Orthorhombic Cu6BiSbTe8 from first principles

Cu6BiSbTe8 was modelled from Cu3BiS4 (I-42m; itself a constructed crystal) by replacing S by Te, then replacing 50% of the Bi by Sb in an ordered pattern.

The geometry is from PBEsol (GPAW, 550 eV cutoff) under symmetry constraints. Single-point runs followed with the hybrid HSE06 (VASP). Values from the machine-learned potential MACE-MPA-0 follow a separate relaxation.

Computing times, on virtual CPUs of a shared Intel Xeon server
Method | k-points | One run
PBEsol (GPAW) | 4×4×4 | 3 min on 8 CPUs
SCAN+rVV10 (VASP) | 4×4×4 | not given
r2SCAN (GPAW) | 4×4×4 | 7 min on 8 CPUs
HSE06 (VASP) | 4×4×4 | not given
MACE-MPA-0 | n/a | under 1 s on 1 CPU
One run is the wall time to compute the 16-atom cell from scratch, at fixed geometry with those k-points, plus any analysis of its bands, orbitals and charges, which differs between methods. HSE06 (VASP) takes its exact exchange from every second k-point along each axis.

HSE06 tends to make a metal's bands too wide and its moments too large, so a GGA is often nearer to measurement. The density of states is a broadened average over interpolated bands, and can be 20% or more from the value at the Fermi level itself.

Property | PBEsol | HSE06 | MACE-MPA-0
Formation energy (eV/atom) | −0.025 | n/a | −0.082
Volume per atom (Å³) | 27.46 | n/a | 29.16
Bulk modulus (GPa) | n/a | n/a | 42
Density of states within 0.4 eV of E_F (states/eV per atom) | 0.47 | 0.26 | n/a

It has no band gap in PBEsol, and the states at the Fermi level are mainly Te p and Cu d. It has none in HSE06 either.

At 0 K, MACE-MPA-0 finds no imaginary vibration at the zone centre.

{"space_group": "Amm2 (No. 38)", "abc_angstrom": [8.524, 8.573, 12.023], "angles": [90, 90, 90], "sites": [["Te", "4c", 0.2194, 0, 0.6402], ["Te", "4c", 0.2703, 0, 0.137], ["Te", "4d", 0, 0.2246, 0.3645], ["Te", "4e", 0.5, 0.2798, 0.3595], ["Cu", "2a", 0, 0, 0.4996], ["Cu", "2b", 0.5, 0, 0.0011], ["Cu", "8f", 0.2484, 0.2497, 0.2498], ["Sb", "2a", 0, 0, 0.9982], ["Bi", "2b", 0.5, 0, 0.4997]]}